Relaxed surfaces of WNb2Se2O12 (C2)

Miller indices refer to the conventional cell with roughly a = 12.6 Å, b = 7.3 Å, c = 7.0 Å, beta = 127.1°. A slab's termination, or an adsorbate's site, needn't be the most stable one. Unless it was free, the lattice is the bulk crystal's, which may come from another functional.

A (001) slab (4 Nb, 24 O, 4 Se and 2 W atoms), relaxed in r2SCAN+rVV10:
34
Lattice="7.3201 0 0 3.673 6.3319 0 0 0 25.2333" pbc="T T F"
Se 1.806 1.042 7.388
O 0.485 0.244 8.149
O 3.152 0.292 8.085
O 1.774 2.577 8.098
O 5.597 0.518 9.665
O 3.204 4.496 9.698
O 7.779 4.528 9.713
Nb 3.829 0.199 10.025
Nb 8.914 3.132 10.072
W 3.789 6.136 10.058
O 7.747 1.759 10.42
O 3.187 1.881 10.395
O 5.509 5.826 10.392
O 10.536 6.039 11.923
O 9.181 3.775 11.987
O 7.905 6.092 11.978
Se 5.469 3.149 12.502
Se 9.196 5.296 12.732
O 6.792 2.399 13.247
O 4.154 2.363 13.311
O 5.428 4.666 13.256
O 0.445 0.302 14.838
O 3.187 0.272 14.841
O 1.935 2.627 14.813
W 3.782 1.916 15.175
Nb 7.483 2.307 15.161
Nb 5.251 5.234 15.208
O 5.494 1.599 15.535
O 6.845 3.99 15.52
O 4.087 3.865 15.568
O 3.216 1.817 17.084
O 7.872 1.873 17.136
O 5.51 5.866 17.149
Se 1.864 1.075 17.846

A (001) slab (6 Nb, 36 O, 6 Se and 3 W atoms), relaxed in r2SCAN+rVV10 with the first 25 atoms held:
51
Lattice="7.3201 0 0 3.673 6.3319 0 0 0 30.3752" pbc="T T F"
O 10.512 6.045 11.908
O 9.192 3.781 11.962
O 7.895 6.064 11.959
Se 5.474 3.15 12.532
Se 9.193 5.292 12.701
O 4.161 2.387 13.325
O 6.782 2.393 13.271
O 5.457 4.66 13.274
O 3.205 0.29 14.835
O 1.926 2.635 14.814
O 0.454 0.288 14.851
W 3.781 1.924 15.188
Nb 7.49 2.308 15.168
Nb 5.26 5.24 15.208
O 5.483 1.602 15.54
O 6.865 3.981 15.524
O 4.096 3.885 15.561
O 3.189 1.827 17.05
O 7.893 1.847 17.101
O 5.542 5.895 17.104
Se 9.145 5.264 17.674
Se 1.871 1.074 17.843
O 5.455 0.443 18.416
O 3.133 4.507 18.413
O 7.832 4.501 18.467
Se 1.802 1.037 7.372
O 0.478 0.245 8.135
O 3.145 0.282 8.07
O 1.775 2.572 8.082
O 5.589 0.516 9.649
O 3.201 4.495 9.683
O 7.775 4.521 9.689
Nb 3.822 0.192 10.01
W 3.783 6.136 10.042
Nb 8.911 3.128 10.055
O 7.743 1.757 10.409
O 3.181 1.874 10.379
O 5.5 5.822 10.382
O 4.125 2.418 19.996
O 6.866 2.392 19.993
O 5.61 4.745 19.966
W 7.456 4.036 20.333
Nb 3.838 4.422 20.32
Nb 5.258 1.019 20.365
O 9.167 3.716 20.692
O 7.765 5.985 20.726
O 10.523 6.104 20.686
O 6.89 3.938 22.24
O 5.52 1.65 22.305
O 4.227 3.984 22.294
Se 5.541 3.19 23.003
